Relaxed surfaces of CuBi2O4 (P4/ncc)

Miller indices refer to the conventional cell with roughly a = 8.5 Å, c = 5.8 Å. A slab's termination, or an adsorbate's site, needn't be the most stable one. Unless it was free, the lattice is the bulk crystal's, which may come from another functional.

A (001) slab (16 Bi, 8 Cu and 32 O atoms), relaxed in r2SCAN:
56
Lattice="8.4968 0 0 0 8.4968 0 0 0 25.2555" pbc="T T F"
Cu 2.124 2.124 7.261
O 1.498 0.306 7.453
O 3.943 1.498 7.453
O 0.306 2.75 7.453
O 2.75 3.943 7.453
Bi 8.07 0.655 8.182
Bi 4.675 3.594 8.182
Bi 0.655 4.675 8.182
Bi 3.594 8.07 8.182
O 7.158 4.598 9.233
O 4.598 5.587 9.233
O 8.147 7.158 9.233
O 5.587 8.147 9.233
Cu 6.373 6.373 9.299
O 3.057 0.393 10.129
O 0.393 1.191 10.129
Cu 2.124 2.124 10.075
O 3.855 3.057 10.129
O 1.191 3.855 10.129
Bi 5.046 0.629 11.134
Bi 7.699 3.619 11.134
Bi 3.619 5.046 11.134
Bi 0.629 7.699 11.134
O 5.494 4.66 12.07
O 8.086 5.494 12.07
O 4.66 7.251 12.07
O 7.251 8.086 12.07
Cu 6.373 6.373 12.175
Cu 2.124 2.124 13.079
O 1.246 0.411 13.185
O 3.837 1.246 13.185
O 0.411 3.002 13.185
O 3.002 3.837 13.185
Bi 7.867 0.798 14.121
Bi 4.878 3.451 14.121
Bi 0.798 4.878 14.121
Bi 3.451 7.867 14.121
O 7.306 4.642 15.125
O 4.642 5.439 15.125
O 8.103 7.306 15.125
O 5.439 8.103 15.125
Cu 6.373 6.373 15.179
O 2.909 0.35 16.021
O 0.35 1.339 16.021
Cu 2.124 2.124 15.955
O 3.899 2.909 16.021
O 1.339 3.899 16.021
Bi 4.902 0.426 17.073
Bi 7.843 3.822 17.073
Bi 3.822 4.902 17.073
Bi 0.426 7.843 17.073
O 5.747 4.553 17.802
O 8.192 5.747 17.802
O 4.553 6.998 17.802
O 6.998 8.192 17.802
Cu 6.373 6.373 17.993

A (110) slab (16 Bi, 8 Cu and 32 O atoms), relaxed in r2SCAN:
56
Lattice="5.8495 0 0 0 12.0163 0 0 0 26.4763" pbc="T T F"
Bi 1.457 4.886 7.731
Bi 4.394 10.894 7.731
O 3.353 5.128 8.402
O 2.497 11.136 8.402
O 5.116 0.615 8.518
O 0.734 6.623 8.518
Bi 4.42 2.867 9.224
Bi 1.43 8.875 9.224
O 0.722 4.192 9.635
O 5.128 10.2 9.635
O 2.531 1.814 9.668
O 3.319 7.822 9.668
Cu 3.415 5.924 10.159
Cu 2.435 11.932 10.159
Cu 5.384 0.021 10.327
Cu 0.466 6.029 10.327
O 5.48 1.865 10.858
O 3.641 4.125 10.859
O 0.37 7.873 10.858
O 2.209 10.133 10.859
Bi 1.598 2.873 11.248
Bi 4.252 8.881 11.248
O 2.352 0.574 12.008
O 3.498 6.582 12.008
O 0.525 5.398 12.128
O 5.325 11.406 12.128
Bi 4.418 5.017 13.127
Bi 1.432 11.025 13.127
Bi 4.418 0.991 13.349
Bi 1.432 6.999 13.349
O 0.525 0.611 14.348
O 5.325 6.619 14.348
O 2.352 5.434 14.468
O 3.498 11.442 14.468
Bi 1.598 3.135 15.228
Bi 4.252 9.143 15.228
O 3.641 1.883 15.617
O 5.48 4.144 15.618
O 2.209 7.891 15.617
O 0.37 10.152 15.618
Cu 5.384 5.987 16.149
Cu 0.466 11.995 16.149
Cu 3.415 0.084 16.317
Cu 2.435 6.092 16.317
O 0.722 1.816 16.841
O 2.531 4.195 16.808
O 5.128 7.824 16.841
O 3.319 10.203 16.808
Bi 4.42 3.141 17.253
Bi 1.43 9.149 17.253
O 5.116 5.394 17.959
O 0.734 11.402 17.959
O 3.353 0.88 18.075
O 2.497 6.888 18.075
Bi 1.457 1.123 18.745
Bi 4.394 7.131 18.745

A (201) slab (32 Bi, 16 Cu and 64 O atoms), relaxed in r2SCAN with the first 48 atoms held:
112
Lattice="8.4968 0 0 0 14.459 0 0 0 28.9479" pbc="T T F"
O 5.471 8.669 11.733
O 3.026 10.003 11.677
Bi 3.556 3.696 12.004
Bi 4.941 10.926 12.004
Cu 2.124 13.316 11.97
O 8.082 4.768 12.127
O 1.222 2.286 12.348
O 8.082 8.194 12.386
O 3.834 12.844 12.742
O 5.471 4.293 12.78
O 3.834 1.811 13.001
Bi 7.804 2.883 13.124
Bi 0.692 10.112 13.124
Cu 6.373 7.722 13.158
O 1.222 12.37 13.395
O 7.274 11.035 13.451
Cu 2.124 1.224 13.689
Bi 0.692 6.063 13.722
Bi 7.804 13.292 13.722
O 4.663 7.134 13.845
O 3.026 4.653 14.067
O 4.663 10.56 14.105
O 0.415 0.752 14.461
O 7.274 6.659 14.499
O 0.415 4.178 14.72
Bi 4.941 5.249 14.843
Bi 3.556 12.479 14.843
Cu 6.373 10.088 14.877
O 3.026 0.277 15.114
O 5.471 13.401 15.17
Bi 4.941 1.2 15.441
Cu 2.124 3.59 15.408
Bi 3.556 8.429 15.441
O 8.082 9.501 15.564
O 1.222 7.019 15.785
O 8.082 12.927 15.824
O 3.834 3.118 16.179
O 5.471 9.026 16.218
O 3.834 6.544 16.439
Bi 0.692 0.386 16.562
Bi 7.804 7.616 16.562
Cu 6.373 12.455 16.595
O 1.222 2.643 16.833
O 7.274 1.309 16.889
Cu 2.124 5.956 17.126
Bi 7.804 3.566 17.16
Bi 0.692 10.796 17.16
O 4.663 11.867 17.283
O 4.857 1.123 7.497
Cu 6.391 0.582 8.255
Bi 3.757 2.681 8.315
O 5.433 3.931 8.381
O 2.766 5.03 8.643
Bi 4.605 6.038 8.6
O 8.129 0.144 8.693
Bi 3.564 13.219 8.729
O 0.537 7.629 8.977
Cu 2.229 8.144 9.007
O 1.504 12.208 9.002
O 8.286 3.602 9.241
O 3.99 8.162 9.382
O 5.596 13.88 9.55
Cu 6.486 3.077 9.721
Bi 8.094 12.665 9.692
O 3.954 11.513 9.784
Bi 0.673 5.418 9.868
O 7.145 6.371 10.116
Bi 0.663 1.478 10.199
Cu 2.196 10.908 10.248
O 4.662 2.358 10.328
Bi 7.543 8.544 10.254
O 3.056 14.344 10.565
O 4.6 5.797 10.739
O 0.432 10.494 11.006
O 7.251 1.924 11.06
O 0.395 13.891 11.264
Bi 4.972 0.444 11.442
Bi 3.576 7.775 11.442
Cu 6.324 5.377 11.473
O 4.677 0.837 17.549
O 3.005 9.372 17.511
O 0.45 5.466 17.896
O 7.271 11.328 17.873
Cu 6.392 0.368 18.321
Bi 3.537 2.798 18.334
O 0.405 8.902 18.279
Bi 4.914 10.038 18.345
O 5.511 3.704 18.557
O 3.093 5.062 18.556
Bi 4.944 6.159 18.567
Bi 3.455 13.239 18.829
Cu 2.249 8.277 18.903
O 8.134 14.271 19.011
O 1.207 11.932 19.134
O 7.974 3.202 19.278
O 4.008 7.793 19.43
O 5.468 13.792 19.689
Cu 6.296 2.746 19.905
O 3.772 11.319 19.858
Bi 0.438 5.309 20.021
O 7.131 6.316 20.011
Bi 7.784 12.276 20.155
O 1.198 7.419 20.279
Bi 7.951 8.58 20.272
Cu 2.099 10.792 20.388
O 4.636 2.283 20.451
O 2.941 14.445 20.573
Bi 0.46 0.884 20.708
O 0.499 10.268 21.069
O 6.936 1.589 21.151
Bi 4.866 0.439 21.433
O 0.035 13.581 21.654

A (100) slab (16 Bi, 8 Cu and 32 O atoms), relaxed in r2SCAN:
56
Lattice="5.8495 0 0 0 8.4968 0 0 0 31.4536" pbc="T T F"
Cu 2.44 2.339 8.023
O 5.602 0.066 8.068
O 2.817 0.621 8.26
O 2.201 4.108 8.283
Bi 1.458 7.478 8.608
Bi 4.246 4.989 8.775
O 5.154 3.089 9.266
Bi 4.496 0.656 9.678
O 0.389 5.542 9.892
O 3.607 7.07 9.903
Bi 1.215 3.61 10.155
O 0.831 8.104 10.598
O 3.395 4.758 10.77
Cu 0.458 6.458 11.539
Cu 3.428 6.389 11.575
O 0.429 4.72 12.43
O 3.458 8.044 12.412
Bi 1.489 0.695 12.843
Bi 4.314 3.569 12.9
O 3.399 5.536 13.222
O 0.536 7.332 13.238
O 5.326 1.275 14.011
O 2.347 3.093 14.026
Bi 1.373 4.974 14.339
Bi 4.404 7.875 14.358
O 2.439 0.479 14.811
O 5.248 3.882 14.839
Cu 2.452 2.175 15.725
Cu 5.377 2.175 15.729
O 5.364 0.479 16.643
O 2.324 3.882 16.615
Bi 4.298 4.974 17.115
Bi 1.48 7.875 17.095
O 2.402 1.275 17.442
O 5.272 3.093 17.427
O 0.474 5.536 18.231
O 3.46 7.332 18.216
Bi 4.414 0.695 18.61
Bi 1.389 3.569 18.554
O 3.354 4.72 19.024
O 0.533 8.044 19.041
Cu 0.503 6.389 19.878
Cu 3.382 6.458 19.915
O 0.471 4.758 20.684
O 3.755 8.104 20.855
Bi 4.14 3.61 21.299
O 3.314 5.542 21.561
O 0.682 7.07 21.55
Bi 1.572 0.656 21.775
O 2.23 3.089 22.187
Bi 1.321 4.989 22.678
Bi 4.383 7.478 22.846
O 5.742 0.621 23.193
O 5.126 4.108 23.17
O 2.677 0.066 23.385
Cu 5.365 2.339 23.431

A (211) slab (32 Bi, 16 Cu and 64 O atoms), relaxed in r2SCAN:
112
Lattice="10.3156 0 0 3.6816 12.8473 0 0 0 26.9307" pbc="T T F"
O 2.069 1.231 7.181
O 6.848 3.979 7.438
O 2.559 4.323 7.608
Cu 3.853 5.591 7.914
O 5.165 6.885 7.903
O 10.964 7.083 8.109
Cu 5.19 12.649 8.113
Bi 7.44 2.127 8.207
O 9.435 2.562 8.284
O 2.899 8.875 8.352
Bi 3.121 2.418 8.474
Bi 9.121 8.041 8.532
O 7.441 9.723 8.462
Bi 10.825 4.648 8.56
Bi 12.544 10.967 8.582
O 4.324 11.163 8.763
Bi 4.918 8.686 8.979
Bi 6.707 5.259 9.091
O 10.159 9.814 9.105
Bi 8.41 11.404 9.117
Cu 2.107 7.354 9.264
O 4.645 4.726 9.434
O 6.525 12.761 9.498
O 8.709 0.348 9.733
Cu 10.228 1.572 9.689
O 1.406 2.853 9.695
O 7.044 3.191 10.059
O 11.863 5.751 10.203
O 9.203 4.899 10.373
O 3.644 7.527 10.518
O 12.3 10.536 10.649
O 9.482 7.838 10.719
Cu 10.886 9.235 10.793
O 7.819 10.91 11.096
Cu 8.505 3.356 11.306
Bi 5.764 11.985 11.344
O 0.541 0.863 11.385
Bi 3.977 5.533 11.448
O 9.99 12.539 11.397
O 6.029 6.117 11.477
Bi 10.266 6.025 11.8
Bi 12.112 12.59 11.751
Bi 5.627 1.846 11.871
Bi 7.347 8.222 11.942
O 3.121 0.71 12.338
O 7.729 1.914 12.337
Bi 1.601 2.439 12.404
O 11.632 8.492 12.391
Cu 9.216 11.063 12.382
Bi 3.439 8.908 12.493
O 9.866 3.6 12.67
O 5.398 3.932 12.984
Cu 6.841 5.216 12.953
O 8.23 6.574 12.959
O 3.678 6.972 13.306
O 8.496 9.501 13.323
O 5.867 8.568 13.608
O 10.685 11.097 13.625
O 5.284 1.289 13.945
Cu 3.84 0.006 13.977
O 6.133 11.495 13.971
O 0.815 1.623 14.26
Bi 10.924 9.162 14.439
Bi 9.08 2.783 14.526
Cu 5.147 7.006 14.548
O 13.047 9.578 14.541
O 2.952 3.308 14.592
O 7.56 4.513 14.593
Bi 7.016 9.848 14.989
Bi 5.054 3.376 15.058
Bi 4.097 12.044 15.131
Bi 2.251 5.48 15.178
O 10.14 4.359 15.545
O 4.373 5.529 15.532
O 8.334 11.951 15.452
Bi 10.387 12.538 15.48
Cu 2.176 1.867 15.624
Bi 8.599 6.085 15.585
O 6.544 7.158 15.835
Cu 3.477 8.835 16.139
O 4.881 10.233 16.214
O 12.38 7.533 16.28
O 10.717 10.543 16.412
O 1.476 0.325 16.557
O 12.814 12.32 16.727
O 3.636 2.033 16.871
O 9.275 2.37 17.234
Cu 10.769 3.651 17.241
O 1.973 4.875 17.196
O 7.838 5.309 17.432
O 6.036 0.498 17.495
Cu 12.255 10.717 17.666
Bi 5.955 6.665 17.814
O 4.204 8.255 17.826
Bi 7.657 12.811 17.838
Bi 9.445 9.383 17.952
O 10.04 6.906 18.166
Bi 12.135 7.102 18.347
Bi 10.172 0.574 18.37
Bi 5.24 10.028 18.402
Bi 7.56 2.804 18.456
O 6.925 8.347 18.466
O 1.245 2.661 18.646
O 11.465 9.194 18.577
Bi 3.241 3.095 18.723
Cu 9.174 5.42 18.817
O 3.397 10.988 18.821
O 9.197 11.186 19.026
Cu 10.509 12.48 19.015
O 8.121 0.9 19.322
O 3.833 1.243 19.492
O 8.612 3.991 19.749

A (112) slab (32 Bi, 16 Cu and 64 O atoms), relaxed in r2SCAN:
112
Lattice="12.0163 0 0 0 13.3644 0 0 0 25.0509" pbc="T T F"
Bi 2.695 3.761 7.58
Bi 3.314 10.443 7.58
O 4.222 2.153 7.81
O 1.787 8.835 7.81
O 1.511 5.659 7.983
O 4.497 12.341 7.983
Cu 11.784 5.246 8.193
Cu 6.241 11.928 8.193
O 1.011 0.144 8.314
Bi 6.166 1.866 8.334
O 10.118 4.624 8.275
O 4.997 6.827 8.314
Bi 11.858 8.548 8.334
O 7.906 11.306 8.275
Bi 11.5 1.552 8.605
Bi 6.524 8.234 8.605
O 1.32 2.853 8.88
Cu 5.656 5.257 8.923
O 7.326 6.05 8.898
O 4.688 9.535 8.88
Cu 0.352 11.939 8.923
O 10.698 12.732 8.898
O 3.855 4.731 9.122
O 2.153 11.413 9.122
Bi 3.222 0.076 9.424
Bi 2.786 6.758 9.424
O 6.303 3.65 9.561
O 11.722 10.332 9.561
Bi 8.94 4.95 9.932
Bi 9.084 11.632 9.932
O 5.471 1.15 10.169
O 0.537 7.833 10.169
O 8.014 0.046 10.456
O 10.01 6.728 10.456
O 11.597 1.666 10.711
O 6.427 8.348 10.711
Cu 11.86 6.174 10.819
Cu 6.164 12.856 10.819
O 1.705 5.606 11.078
O 4.303 12.289 11.078
Bi 1.121 3.271 11.288
Bi 4.887 9.954 11.288
Bi 4.923 3.022 11.396
Bi 1.085 9.704 11.396
O 1.964 0.595 11.507
O 11.331 4.456 11.474
O 4.044 7.277 11.507
O 6.694 11.138 11.474
Cu 0.16 0.035 11.639
Cu 5.848 6.717 11.639
Bi 9.108 1.297 12.006
Bi 8.916 7.979 12.006
O 7.651 6.254 12.075
O 10.374 12.936 12.075
O 6.674 2.631 12.514
O 5.343 5.048 12.541
O 11.35 9.313 12.514
O 0.665 11.73 12.541
O 4.367 1.424 12.98
Bi 2.908 6.381 13.048
O 1.642 8.106 12.98
Bi 3.1 13.063 13.048
Cu 6.169 0.961 13.415
Cu 11.856 7.643 13.415
O 7.975 0.406 13.552
O 0.687 3.219 13.569
O 10.05 7.088 13.552
O 5.322 9.901 13.569
Bi 7.094 4.657 13.658
Bi 10.93 11.339 13.658
Bi 10.897 4.403 13.763
Bi 7.128 11.085 13.763
O 10.315 2.073 13.979
O 7.709 8.756 13.979
Cu 0.16 1.504 14.238
Cu 5.848 8.186 14.238
O 0.421 6.009 14.336
O 5.588 12.691 14.336
O 2.009 0.953 14.605
O 3.999 7.635 14.605
O 6.542 6.526 14.887
O 11.482 13.209 14.887
Bi 3.083 2.732 15.115
Bi 2.925 9.414 15.115
O 5.715 4.026 15.498
O 0.293 10.708 15.498
Bi 9.232 0.919 15.631
Bi 8.793 7.601 15.631
O 8.164 2.943 15.938
O 9.861 9.625 15.938
Cu 6.361 2.417 16.133
Cu 11.664 9.1 16.133
O 4.689 1.627 16.156
O 10.699 4.82 16.164
O 1.319 8.309 16.156
O 7.326 11.502 16.164
Bi 0.52 6.122 16.444
Bi 5.488 12.804 16.444
O 7.019 0.844 16.736
Bi 5.854 5.807 16.723
O 11.005 7.527 16.736
Bi 0.154 12.489 16.723
O 1.897 3.086 16.764
O 4.111 9.768 16.764
Cu 0.237 2.447 16.854
Cu 5.771 9.13 16.854
O 10.515 2.016 17.071
O 7.509 8.699 17.071
O 7.8 5.52 17.244
O 10.225 12.202 17.244
Bi 9.329 3.915 17.473
Bi 8.695 10.597 17.473

A (101) slab (24 Bi, 12 Cu and 48 O atoms), relaxed in r2SCAN:
84
Lattice="8.4968 0 0 0 10.3156 0 0 0 28.5223" pbc="T T F"
O 1.862 7.45 7.474
O 4.624 5.43 7.608
Bi 8.453 8 7.773
O 1.471 1.728 7.87
Bi 3.537 2.775 7.931
Cu 6.206 4.702 8.106
O 3.917 0.775 8.349
O 7.988 4.152 8.285
Bi 8.01 2.016 8.553
Cu 2.175 0.091 8.663
O 5.549 3.112 8.926
Bi 3.52 6.707 8.869
O 0.397 9.679 9.081
O 5.376 7.802 9.211
O 8.145 7.033 9.64
O 2.944 9.084 9.816
O 3.022 3.268 10.012
Bi 4.917 9.805 10.114
Bi 0.63 4.798 10.194
Cu 6.367 6.467 10.214
O 0.321 2.577 10.454
O 4.692 5.649 10.774
Cu 2.085 1.829 10.955
Bi 4.935 3.486 11.099
Bi 0.745 8.772 11.077
O 7.256 5.043 11.174
O 3.81 1.231 11.587
O 7.295 9.498 11.672
O 1.189 0.464 11.97
O 4.666 8.834 12.13
O 1.195 4.908 12.477
Bi 7.733 1.184 12.678
Bi 3.551 6.377 12.68
Cu 6.371 8.136 12.68
O 3.795 4.263 12.987
O 8.082 7.347 13.141
Bi 3.612 0.068 13.378
Cu 2.101 3.484 13.429
Bi 7.802 5.235 13.441
O 5.471 6.675 13.592
O 5.509 0.822 14.015
O 0.399 2.785 14.005
O 8.097 0.167 14.517
O 2.987 2.131 14.507
O 3.024 6.594 14.929
Bi 4.884 2.885 15.144
Bi 0.693 8.033 15.082
Cu 6.395 9.785 15.093
O 0.413 5.921 15.38
O 4.701 9.005 15.534
Bi 0.762 1.769 15.844
Cu 2.125 5.133 15.841
Bi 4.944 6.891 15.842
O 7.3 8.361 16.045
O 3.829 4.434 16.392
O 7.306 2.489 16.552
O 4.686 1.721 16.935
O 1.201 3.77 16.85
O 1.239 8.226 17.348
Bi 7.751 4.496 17.445
Bi 3.561 9.783 17.423
Cu 6.411 1.124 17.567
O 3.804 7.619 17.748
O 8.175 0.376 18.068
Cu 2.129 6.801 18.308
Bi 7.866 8.47 18.329
Bi 3.578 3.464 18.409
O 5.474 10 18.51
O 5.551 4.185 18.705
O 0.351 6.235 18.883
O 3.12 5.467 19.311
O 8.099 3.589 19.441
O 2.946 10.156 19.596
Bi 4.976 6.561 19.653
Cu 6.321 2.862 19.858
Bi 0.486 0.937 19.97
O 4.578 2.178 20.173
O 0.508 9.117 20.237
Cu 2.29 8.567 20.417
Bi 4.959 0.178 20.591
O 7.024 1.225 20.652
Bi 0.042 5.268 20.749
O 3.872 7.839 20.914
O 6.633 5.818 21.048

A (201) slab (32 Bi, 16 Cu and 64 O atoms), relaxed in r2SCAN:
112
Lattice="8.4968 0 0 0 14.459 0 0 0 28.2656" pbc="T T F"
O 0.094 9.967 7.607
O 2.474 0.309 7.819
Bi 4.385 0.983 7.829
Bi 3.685 8.64 7.824
O 0.498 2.77 8.029
Cu 2.227 3.198 8.025
O 1.634 7.477 8.064
O 8.09 13.403 8.237
O 4.022 3.071 8.306
Bi 8.123 8.192 8.521
O 5.622 9.062 8.7
O 3.909 6.786 8.788
Bi 0.581 0.652 9.01
Cu 6.516 12.814 8.98
Bi 7.413 3.709 9.132
Bi 0.799 11.264 9.134
O 6.967 1.608 9.193
Cu 2.238 6.256 9.26
O 4.831 12.225 9.483
O 3.099 9.738 9.579
O 0.542 5.803 9.841
O 4.475 0.94 9.957
O 7.366 11.552 10.118
O 0.443 9.243 10.233
Bi 5.14 10.269 10.429
Bi 3.609 2.978 10.539
Cu 6.248 0.567 10.629
O 3.037 5.275 10.615
O 5.467 3.91 10.733
Bi 4.976 6.3 10.903
Cu 2.164 8.651 10.915
Bi 3.508 13.302 11.066
O 8.082 3.49 11.171
O 7.989 -0.001 11.253
O 1.265 12.056 11.487
O 3.873 8.128 11.668
Bi 0.698 5.371 11.929
O 5.422 13.898 11.95
Cu 6.423 2.978 12.113
O 3.833 11.467 12.119
Bi 7.848 12.527 12.247
O 7.3 6.323 12.331
O 1.268 7.662 12.311
Bi 7.854 8.572 12.651
Bi 0.728 1.268 12.775
O 4.689 2.341 12.767
Cu 2.125 10.929 12.778
O 4.674 5.827 13.03
O 2.974 14.394 13.16
O 7.311 1.986 13.469
O 0.396 10.493 13.511
Cu 6.396 5.364 13.758
Bi 3.587 7.736 13.807
O 0.394 13.892 13.808
Bi 4.914 0.476 13.865
O 5.491 8.7 14.067
O 3.007 9.971 14.202
Bi 3.585 3.738 14.403
O 8.105 4.78 14.461
Bi 4.911 10.936 14.461
Cu 2.103 13.308 14.51
O 1.189 2.228 14.799
O 8.101 8.179 14.757
O 5.525 4.278 15.109
O 3.825 12.845 15.239
O 3.81 1.873 15.503
Bi 7.772 2.945 15.493
Cu 6.373 7.743 15.491
Bi 0.644 10.1 15.617
O 1.198 12.348 15.937
Bi 0.651 6.145 16.021
O 7.231 11.01 15.958
Cu 2.077 1.236 16.154
O 4.666 7.204 16.15
O 3.077 4.774 16.318
Bi 7.801 13.3 16.339
O 4.625 10.543 16.602
O 7.234 6.616 16.781
O 0.51 4.214 17.015
O 0.417 0.723 17.095
Bi 4.99 5.369 17.203
Cu 6.335 10.021 17.354
Bi 3.524 12.371 17.366
O 3.032 0.304 17.534
Cu 2.251 3.646 17.64
Bi 4.89 1.235 17.728
O 5.462 13.396 17.654
Bi 3.359 8.401 17.841
O 8.056 9.428 18.036
O 1.132 7.12 18.151
O 4.024 3.273 18.312
O 7.957 12.87 18.427
O 5.4 8.933 18.69
O 3.666 6.446 18.786
Cu 6.262 12.416 19.009
Bi 1.086 0.502 19.134
O 1.531 2.603 19.075
Bi 7.699 7.408 19.135
Bi 7.917 3.559 19.258
Cu 1.981 5.856 19.289
O 4.591 11.885 19.48
O 2.878 9.609 19.57
Bi 0.377 10.479 19.747
O 4.476 1.14 19.961
O 0.407 5.268 20.032
Cu 6.271 1.012 20.241
O 8 1.44 20.236
O 6.867 11.194 20.205
Bi 4.113 3.228 20.44
Bi 4.815 10.031 20.446
O 6.024 3.9 20.45
O 8.405 8.705 20.661

A (301) slab (40 Bi, 20 Cu and 80 O atoms), relaxed in r2SCAN with the first 50 atoms held:
140
Lattice="8.4968 0 0 0 19.4973 0 0 0 27.6621" pbc="T T F"
O 3.834 18.365 11.51
O 5.471 10.659 11.601
Cu 6.373 7.346 11.897
O 3.834 14.947 11.859
O 3.026 1.852 12.058
O 7.274 3.904 12.129
O 8.082 10.307 12.328
Cu 2.124 17.908 12.29
O 1.222 14.595 12.586
Bi 4.941 2.576 12.717
Bi 3.556 5.812 12.745
O 8.082 6.888 12.677
Bi 0.692 12.325 12.717
Bi 7.804 15.561 12.745
O 0.415 1.5 12.785
O 7.274 13.291 12.876
O 0.415 17.579 13.133
Cu 6.373 9.978 13.171
O 1.222 4.485 13.332
O 5.471 6.536 13.404
Cu 2.124 1.043 13.565
O 4.663 12.939 13.603
O 3.026 17.227 13.86
Bi 7.804 5.209 13.991
Bi 0.692 8.445 14.019
O 4.663 9.521 13.952
Bi 3.556 14.958 13.991
Bi 4.941 18.193 14.019
O 3.834 4.133 14.059
O 5.471 15.924 14.15
O 3.834 0.714 14.408
Cu 6.373 12.611 14.446
O 3.026 7.117 14.607
O 7.274 9.169 14.679
Cu 2.124 3.675 14.84
O 8.082 15.572 14.878
O 1.222 0.362 15.135
O 8.082 12.153 15.226
Bi 7.804 1.329 15.294
O 0.415 6.765 15.334
Bi 4.941 7.841 15.266
Bi 3.556 11.077 15.294
Bi 0.692 17.59 15.266
O 7.274 18.556 15.425
O 0.415 3.347 15.682
Cu 6.373 15.243 15.72
O 1.222 9.75 15.881
O 5.471 11.801 15.953
Cu 2.124 6.308 16.114
O 4.663 18.204 16.152
O 8.458 15.893 7.497
O 8.051 19.16 7.48
Bi 7.878 4.807 7.604
O 1.157 3.653 7.664
O 0.103 6.806 7.811
O 7.16 2.47 7.911
Bi 3.639 14.659 7.973
Bi 0.562 1.566 8.054
Cu 6.433 18.844 8.246
O 1.578 13.561 8.45
O 5.572 15.243 8.748
Bi 0.704 17.469 8.692
O 4.661 2.351 8.841
Bi 8.046 14.33 8.756
Bi 4.892 7.53 8.95
O 4.746 18.465 8.882
O 5.516 5.238 8.992
Cu 2.371 9.729 9.002
O 3.05 6.468 9.057
O 0.638 9.386 9.123
Bi 3.626 4.282 9.183
O 4.137 9.669 9.333
O 3.864 13.039 9.288
Cu 6.315 1.938 9.426
O 3.048 16.049 9.492
Bi 0.647 7.186 9.72
O 7.31 17.962 9.711
O 8.106 4.913 9.762
Cu 2.202 12.614 9.866
Bi 3.575 0.479 10.129
O 8.046 1.553 10.101
Bi 7.542 10.327 10.188
O 0.357 15.672 10.236
Bi 5.061 16.762 10.229
O 7.118 8.144 10.316
Cu 6.426 4.671 10.581
O 0.514 12.287 10.564
O 1.261 18.792 10.837
O 5.526 1.209 10.929
Cu 2.1 15.269 11.004
O 4.657 7.592 11.095
O 4.626 4.25 11.312
Bi 3.644 9.646 11.445
O 3.014 11.938 11.39
Bi 4.96 12.989 11.432
Bi 0.711 3.219 11.504
Bi 7.871 19.325 11.543
O 3.02 2.98 16.356
O 4.653 14.777 16.424
Bi 4.874 3.98 16.512
Bi 3.515 0.692 16.574
O 5.49 1.682 16.589
Bi 7.788 10.445 16.561
O 3.828 9.415 16.713
Bi 0.55 13.697 16.787
O 3.855 5.996 16.894
O 2.99 12.485 17.043
Cu 6.411 17.886 16.984
O 7.089 14.417 17.271
O 7.982 1.371 17.443
Cu 1.968 8.848 17.423
O 1.322 5.529 17.617
Bi 7.802 6.543 17.68
Bi 3.552 16.423 17.746
Bi 0.925 3.394 17.85
Bi 4.954 13.174 17.834
O 8.103 17.281 17.826
O 0.406 11.864 17.886
O 0.215 8.365 18.037
Cu 6.296 1.051 18.133
Cu 2.124 11.555 18.49
O 5.478 17.194 18.507
O 4.464 3.894 18.609
O 4.628 0.675 18.73
Bi 4.745 9.447 18.749
O 5.684 7.104 18.841
O 7.921 4.471 18.937
O 3.041 8.238 18.896
Cu 6.223 3.984 18.978
O 0.631 14.474 18.967
Bi 3.842 6.129 19.051
O 4.123 14.852 19.175
O 2.944 17.963 19.209
O 3.669 11.149 19.318
Bi 7.438 15.693 19.334
Bi 0.412 18.709 19.28
Cu 2.355 14.569 19.359
O 6.915 0.083 19.542
Bi 4.827 18.575 20.051
O 8.376 17.205 20.543
